Relaxed crystal structures

Ag2W2O7 (P-1), relaxed in r2SCAN:
{"group": "P-1", "cell": {"a": 6.095, "b": 7.651, "c": 7.741, "alpha": 113.91, "beta": 87.56, "gamma": 114.47}, "sites": [["Ag", "2i", 1.0046, 0.7806, 0.4567], ["Ag", "2i", 0.5181, 0.7138, 0.231], ["W", "2i", 0.4909, -0.1768, 0.7534], ["W", "2i", 1.01, 0.7694, 0.9515], ["O", "2i", 0.7999, 0.8757, 0.892], ["O", "2i", 0.3421, 0.837, 0.0296], ["O", "2i", 0.7961, 0.1486, 0.2642], ["O", "2i", 0.627, 0.8916, 0.5709], ["O", "2i", 0.8767, 0.5022, 0.7877], ["O", "2i", 0.3796, 0.5497, 0.6636], ["O", "2i", 0.8974, 0.7596, 0.1628]]}

Ag2Mo2O7 (P21/c), relaxed in r2SCAN:
{"group": "P2_1/c", "cell": {"a": 6.1, "b": 13.151, "c": 7.905, "beta": 110.78}, "sites": [["Ag", "4e", 0.9243, 0.2283, 0.4718], ["Ag", "4e", 0.4626, 0.0931, 0.5954], ["Mo", "4e", 0.5209, 0.8766, 0.8992], ["Mo", "4e", 0.0271, 1.0058, 0.8004], ["O", "4e", 0.8216, 0.9552, 0.9157], ["O", "4e", 0.3487, 0.0433, 0.8457], ["O", "4e", 0.7545, 0.1387, 0.0685], ["O", "4e", 0.6699, 0.7627, -0.0308], ["O", "4e", 0.9389, 0.9296, 0.6088], ["O", "4e", 0.4356, 0.8764, 0.663], ["O", "4e", 0.8908, 0.1225, 0.7266]]}

Hg2Mo2O7 (P-1), relaxed in r2SCAN:
{"group": "P-1", "cell": {"a": 6.355, "b": 8.489, "c": 9.153, "alpha": 126.03, "beta": 95.89, "gamma": 103.28}, "sites": [["Hg", "2i", 0.9378, 0.0628, 0.4133], ["Hg", "2i", 0.5359, 0.477, 0.1245], ["Mo", "2i", 0.4889, 0.8314, 0.75], ["Mo", "2i", 0.0354, 0.7767, 0.9183], ["O", "2i", 0.8178, 0.8706, 0.8666], ["O", "2i", 0.3654, 0.8679, 0.0202], ["O", "2i", 0.7943, 0.1458, 0.2603], ["O", "2i", 0.5464, 0.8285, 0.5723], ["O", "2i", 0.9649, 0.5223, 0.7237], ["O", "2i", 0.4183, 0.573, 0.6739], ["O", "2i", 0.9503, 0.7576, 0.0817]]}

Hg2Mo2O7 (P-1), relaxed in r2SCAN:
{"group": "P-1", "cell": {"a": 7.91, "b": 8.179, "c": 7.308, "alpha": 62.49, "beta": 124.05, "gamma": 92.33}, "sites": [["Hg", "2i", 0.1769, 0.3702, -0.0051], ["Hg", "2i", 0.6261, 0.3807, 0.9598], ["Mo", "2i", 0.89, 0.1229, 0.6837], ["Mo", "2i", 0.3808, 0.1267, 0.6791], ["O", "2i", 0.0264, 0.1526, 0.9815], ["O", "2i", 0.4662, 0.1635, 0.9597], ["O", "2i", 0.7823, 0.365, 0.4528], ["O", "2i", 0.1961, 0.3466, 0.4161], ["O", "2i", 0.1128, 0.0582, 0.71], ["O", "2i", 0.6053, 0.1504, 0.6903], ["O", "2i", 0.7077, 0.0226, 0.4781]]}

Sn2Ta2O7 (Cc), relaxed in r2SCAN:
{"group": "Cc", "cell": {"a": 10.8, "b": 10.568, "c": 7.552, "beta": 134.67}, "sites": [["Sn", "4a", 0.028, 0.5073, 0], ["Sn", "4a", 0.285, 0.2712, 1.0391], ["Ta", "4a", -0.0009, -0.0015, -0.0124], ["Ta", "4a", 0.7503, 0.252, -0.0131], ["O", "4a", 0.1111, 0.4098, 0.8406], ["O", "4a", -0.0172, 0.312, 0.2272], ["O", "4a", -0.0156, 0.9348, 0.2183], ["O", "4a", 0.794, 0.1196, 0.2113], ["O", "4a", 0.1589, 0.129, 0.213], ["O", "4a", 0.1621, 0.1258, 0.5771], ["O", "4a", 0.7994, 0.1299, 0.8392]]}

In2W2O7 (P-1), relaxed in r2SCAN:
{"group": "P-1", "cell": {"a": 5.987, "b": 8.239, "c": 9.423, "alpha": 112.26, "beta": 89.51, "gamma": 114.92}, "sites": [["In", "2i", -0.1146, 0.7534, 0.4401], ["In", "2i", 0.4443, 0.7999, 0.2844], ["W", "2i", 0.5144, 0.81, 0.8532], ["W", "2i", -0.0661, 0.7801, 1.0296], ["O", "2i", 0.8627, 0.8789, 0.8621], ["O", "2i", 0.2796, 0.8682, -0.0219], ["O", "2i", 0.6343, -0.2099, 0.0656], ["O", "2i", 0.4732, 0.8874, 0.7112], ["O", "2i", 0.831, 0.5361, 0.9027], ["O", "2i", 0.3649, 0.5543, 0.7543], ["O", "2i", 1.0317, 0.7943, 0.2139]]}
